Relaxed point defects in InGa7N8 (F-43m)

Each is one defect in a periodic cell, named by the atoms that it adds and removes. Nearby atoms may have rearranged, and its site needn't be the most stable one. Unless it was free, the lattice is the bulk crystal's, which may come from another functional.

One N vacancy (Ga42In6N47, net moment 0.6 μB), relaxed in r2SCAN:
95
Lattice="9.1269 -4.5634 4.5634 18.2538 0 0 13.6903 -4.5634 18.2538" pbc="T T T"
N 12.547 -1.138 1.139
N 7.925 -1.213 1.212
N 17.109 -1.143 1.181
N 7.991 -3.373 3.429
N 5.772 -1.212 3.354
N 14.894 -1.206 3.354
N 10.271 -1.144 3.428
N 19.39 -1.144 3.409
Ga 11.462 -2.291 4.483
Ga 15.973 -2.287 4.547
Ga 22.82 -4.562 4.562
Ga 6.849 -2.287 4.556
Ga 20.54 -2.291 4.571
In 9.347 -4.313 4.815
N 14.834 -3.433 5.696
N 23.955 -3.418 5.706
N 19.458 -3.357 5.77
Ga 11.452 -4.647 6.828
Ga 15.977 -4.576 6.844
Ga 25.099 -4.574 6.834
Ga 20.545 -4.547 6.842
Ga 9.006 -2.285 6.848
Ga 13.68 -2.301 6.825
Ga 18.261 -2.279 6.849
Ga 22.811 -2.278 6.846
N 12.439 -3.377 7.867
N 21.611 -3.353 7.928
N 17.113 -3.423 7.981
N 26.189 -3.432 8.028
In 13.679 -4.566 9.111
Ga 18.25 -4.553 9.132
In 22.817 -4.559 9.14
Ga 27.369 -4.567 9.13
Ga 11.38 -2.302 9.098
Ga 15.971 -2.282 9.127
N 21.573 -5.811 10.318
N 30.733 -5.77 10.329
N 17.072 -5.664 10.262
N 26.234 -5.713 10.266
N 10.261 -3.431 10.263
N 19.394 -3.417 10.269
N 14.874 -3.347 10.317
N 23.999 -3.343 10.374
Ga 20.516 -4.578 11.397
Ga 25.094 -4.563 11.411
Ga 29.659 -4.573 11.409
Ga 15.945 -4.529 11.415
N 19.424 -5.821 12.429
N 28.588 -5.77 12.487
N 23.943 -5.722 12.534
N 12.546 -3.424 12.545
N 21.664 -3.435 12.541
N 26.171 -3.363 12.484
N 17.045 -3.349 12.483
N 14.824 -5.698 12.553
Ga 29.668 -6.834 13.695
Ga 34.194 -6.836 13.726
Ga 13.685 -4.558 13.696
In 18.258 -4.567 13.679
Ga 22.807 -4.575 13.677
In 27.394 -4.556 13.706
N 21.655 -5.722 14.803
N 30.809 -5.699 14.845
N 17.043 -5.767 14.902
N 26.172 -5.773 14.893
Ga 18.242 -6.852 15.97
Ga 22.807 -6.843 15.963
Ga 27.379 -6.835 15.977
Ga 31.942 -6.802 16.027
Ga 15.955 -4.579 15.977
Ga 20.536 -4.563 15.955
Ga 25.092 -4.576 15.964
Ga 29.717 -4.555 16.024
N 24.015 -5.775 17.038
N 19.405 -5.717 17.103
N 28.531 -5.697 17.117
N 33.116 -5.7 17.121
Ga 34.207 -6.85 18.231
Ga 25.093 -6.842 18.247
Ga 18.273 -4.579 18.239
In 22.813 -4.565 18.249
Ga 20.544 -6.853 18.264
Ga 29.709 -6.804 18.252
N 23.96 -7.982 19.396
N 33.078 -7.997 19.384
N 28.616 -7.91 19.431
N 17.143 -5.746 19.374
N 37.754 -7.935 19.486
Ga 22.808 -6.858 20.543
Ga 36.539 -6.874 20.541
Ga 27.411 -6.84 20.504
Ga 31.927 -6.848 20.511
N 26.277 -8.003 21.638
N 30.734 -7.922 21.595
N 35.362 -7.99 21.671
